Relaxed structures: MgHf2In3

Films of MgHf2In3 with (100) faces were cut to different thicknesses. Each has the bulk's composition, and bare surfaces. Indices refer to the conventional cell of the ordered crystal (Cmmm). The in-plane lattice was held at the bulk's, and all atoms relaxed.

MgHf2In3 (Cmmm), relaxed in PBEsol:
{"group": "Cmmm", "cell": {"a": 4.161, "b": 13.582, "c": 4.428}, "sites": [["Hf", "4j", 0, 0.1636, 0.5], ["In", "2c", 0, 0.5, 0.5], ["In", "4i", 0, 0.3303, 0], ["Mg", "2a", 0, 0, 0]]}

The (100) surface of MgHf2In3 (Cmmm), 4.2 Å film, relaxed in r2SCAN:
12
Lattice="4.4586 0 0 0 13.6638 0 0 0 15.0807" pbc="T T F"
In 0 2.391 6.387
Mg 0 6.832 6.362
In 0 11.273 6.387
In 2.229 0 6.605
Hf 2.229 4.481 6.625
Hf 2.229 9.182 6.625
Hf 2.229 2.351 8.456
In 2.229 6.832 8.475
Hf 2.229 11.313 8.456
Mg 0 0 8.719
In 0 4.441 8.694
In 0 9.223 8.694

The (100) surface of MgHf2In3 (Cmmm), 4.2 Å film, relaxed in PBEsol:
12
Lattice="4.4282 0 0 0 13.5815 0 0 0 15.0807" pbc="T T F"
In 0 2.364 6.396
Mg 0 6.791 6.354
In 0 11.218 6.396
In 2.214 0 6.59
Hf 2.214 4.464 6.663
Hf 2.214 9.118 6.663
Hf 2.214 2.327 8.418
Hf 2.214 11.254 8.418
In 2.214 6.791 8.49
Mg 0 0 8.727
In 0 4.427 8.684
In 0 9.155 8.684

The (100) surface of MgHf2In3 (Cmmm), 6.2 Å film, relaxed in r2SCAN:
18
Lattice="4.4586 0 0 0 13.6638 0 0 0 17.1615" pbc="T T F"
Mg 0 6.832 6.229
In 0 2.477 6.37
In 0 11.187 6.37
In 2.229 0 6.514
Hf 2.229 4.503 6.621
Hf 2.229 9.161 6.621
Mg 0 0 8.581
Hf 2.229 2.241 8.581
In 0 4.591 8.581
In 2.229 6.832 8.581
In 0 9.073 8.581
Hf 2.229 11.423 8.581
Hf 2.229 4.503 10.54
Hf 2.229 9.161 10.54
In 2.229 0 10.648
In 0 2.477 10.791
In 0 11.187 10.791
Mg 0 6.832 10.933

The (100) surface of MgHf2In3 (Cmmm), 6.2 Å film, relaxed in PBEsol:
18
Lattice="4.4282 0 0 0 13.5815 0 0 0 17.1615" pbc="T T F"
Mg 0 6.791 6.245
In 0 2.439 6.391
In 0 11.143 6.391
In 2.214 0 6.515
Hf 2.214 4.468 6.65
Hf 2.214 9.113 6.65
Mg 0 0 8.581
Hf 2.214 2.229 8.581
In 0 4.569 8.581
In 2.214 6.791 8.581
In 0 9.012 8.581
Hf 2.214 11.353 8.581
Hf 2.214 4.468 10.512
Hf 2.214 9.113 10.512
In 2.214 0 10.646
In 0 2.439 10.77
In 0 11.143 10.77
Mg 0 6.791 10.917

The (100) surface of MgHf2In3 (Cmmm), 8.3 Å film, relaxed in r2SCAN:
24
Lattice="4.4586 0 0 0 13.6638 0 0 0 19.2422" pbc="T T F"
In 0 2.485 6.347
Mg 0 6.832 6.256
In 0 11.179 6.347
In 2.229 0 6.448
Hf 2.229 4.506 6.64
Hf 2.229 9.158 6.64
Mg 0 0 8.419
Hf 2.229 2.226 8.55
In 0 4.546 8.617
In 2.229 6.832 8.589
In 0 9.118 8.617
Hf 2.229 11.438 8.55
In 0 2.286 10.626
In 0 11.378 10.626
In 2.229 0 10.653
Hf 2.229 4.606 10.692
Hf 2.229 9.058 10.692
Mg 0 6.832 10.823
Hf 2.229 2.326 12.602
Hf 2.229 11.337 12.602
In 2.229 6.832 12.794
In 0 4.347 12.895
In 0 9.317 12.895
Mg 0 0 12.986

The (100) surface of MgHf2In3 (Cmmm), 8.3 Å film, relaxed in PBEsol:
24
Lattice="4.4282 0 0 0 13.5815 0 0 0 19.2422" pbc="T T F"
Mg 0 6.791 6.269
In 0 2.447 6.374
In 0 11.134 6.374
In 2.214 0 6.473
Hf 2.214 4.464 6.673
Hf 2.214 9.118 6.673
Mg 0 0 8.454
Hf 2.214 2.216 8.567
In 0 4.521 8.621
In 2.214 6.791 8.585
In 0 9.06 8.621
Hf 2.214 11.366 8.567
In 0 2.269 10.621
In 0 11.312 10.621
In 2.214 0 10.657
Hf 2.214 4.575 10.675
Hf 2.214 9.006 10.675
Mg 0 6.791 10.788
Hf 2.214 2.327 12.569
Hf 2.214 11.255 12.569
In 2.214 6.791 12.77
In 0 4.344 12.868
In 0 9.238 12.868
Mg 0 0 12.973
